Relaxed structures: P-4m2 CdZnTe2(001) [zincblende (100)] on I-42m Cu2HgSiTe4(001)

2 cells of CdZnTe2(001) on 1 of Cu2HgSiTe4(001), with [110] along [100]; the film is strained by −2.3% and −2.3% in the plane and +2.8% along its normal. The learned potential PET-MAD placed the film on the substrate, for up to three pairs of terminations. DFT then relaxed up to 6 Å on each side of the interface, with the rest of the substrate held and the rest of the film rigid, and the same atoms of each slab alone.

The interface (8 Cd, 8 Cu, 4 Hg, 4 Si, 32 Te and 8 Zn atoms), relaxed in r2SCAN+rVV10:
64
Lattice="6.1213 0 0 0 6.1213 0 0 0 60.48" pbc="T T F"
Cu 3.059 0.046 6.722
Te 4.968 1.529 6.75
Te 1.196 4.625 6.75
Hg 3.053 3.045 8.248
Si 6.12 6.12 8.413
Te 1.426 1.411 9.974
Te 4.687 4.707 9.966
Cu 3.061 0 11.319
Cu 0 3.061 11.319
Te 4.463 1.659 12.67
Te 1.659 4.463 12.67
Hg 0 0 14.267
Si 3.061 3.061 14.267
Te 1.659 1.659 15.865
Te 4.463 4.463 15.865
Cu 3.061 0 17.215
Cu 0 3.061 17.215
Te 4.719 1.402 18.566
Te 1.402 4.719 18.566
Si 0 0 20.164
Hg 3.061 3.061 20.164
Te 1.402 1.402 21.762
Te 4.719 4.719 21.762
Cu 3.061 0 23.112
Cu 0 3.061 23.112
Te 4.455 1.67 24.456
Te 1.669 4.447 24.456
Hg 6.116 6.112 25.998
Si 3.058 3.054 26.088
Te 1.595 1.644 27.637
Te 4.52 4.46 27.639
Cu 6.118 3.051 29.066
Zn 3.056 6.114 29.203
Te 4.681 1.519 30.505
Te 1.435 4.583 30.504
Cd 3.056 3.049 32.2
Cd 6.117 6.109 32.35
Te 1.555 1.544 34.04
Te 4.562 4.55 34.04
Zn 6.12 3.048 35.541
Zn 3.06 6.109 35.541
Te 4.59 1.518 37.044
Te 1.529 4.579 37.044
Cd 3.06 3.048 38.819
Cd 6.12 6.109 38.819
Te 1.529 1.518 40.594
Te 4.59 4.579 40.594
Zn 6.12 3.048 42.098
Zn 3.06 6.109 42.098
Te 4.59 1.518 43.601
Te 1.529 4.579 43.601
Cd 3.06 3.048 45.376
Cd 6.12 6.109 45.376
Te 1.529 1.518 47.151
Te 4.59 4.579 47.151
Zn 6.12 3.048 48.654
Zn 3.06 6.109 48.654
Te 4.6 1.524 50.143
Te 1.525 4.569 50.143
Cd 3.066 3.048 51.936
Cd 0.009 6.114 51.933
Te 1.726 1.327 53.763
Zn 6.117 3.052 53.765
Te 4.396 4.784 53.754

The strained slab of P-4m2 CdZnTe2(001) [zincblende (100)] alone (8 Cd, 16 Te and 8 Zn atoms), relaxed in r2SCAN+rVV10:
32
Lattice="6.1213 0 0 0 6.1213 0 0 0 38.4" pbc="T T F"
Te 4.786 1.719 7.542
Te 1.336 4.387 7.539
Zn 3.058 6.116 7.53
Cd 3.054 3.049 9.365
Cd 6.114 6.108 9.362
Te 1.534 1.507 11.153
Te 4.585 4.581 11.153
Zn 0.001 3.046 12.646
Zn 3.061 6.107 12.646
Te 4.592 1.516 14.149
Te 1.531 4.577 14.149
Cd 3.061 3.046 15.924
Cd 0.001 6.107 15.924
Te 1.531 1.516 17.699
Te 4.592 4.577 17.699
Zn 0.001 3.046 19.202
Zn 3.061 6.107 19.202
Te 4.592 1.516 20.706
Te 1.531 4.577 20.706
Cd 3.061 3.046 22.481
Cd 0.001 6.107 22.481
Te 1.531 1.516 24.256
Te 4.592 4.577 24.256
Zn 0.001 3.046 25.759
Zn 3.061 6.107 25.759
Te 4.602 1.522 27.247
Te 1.527 4.567 27.247
Cd 3.068 3.046 29.041
Cd 0.011 6.111 29.038
Te 1.728 1.324 30.868
Zn 6.119 3.05 30.87
Te 4.397 4.782 30.858
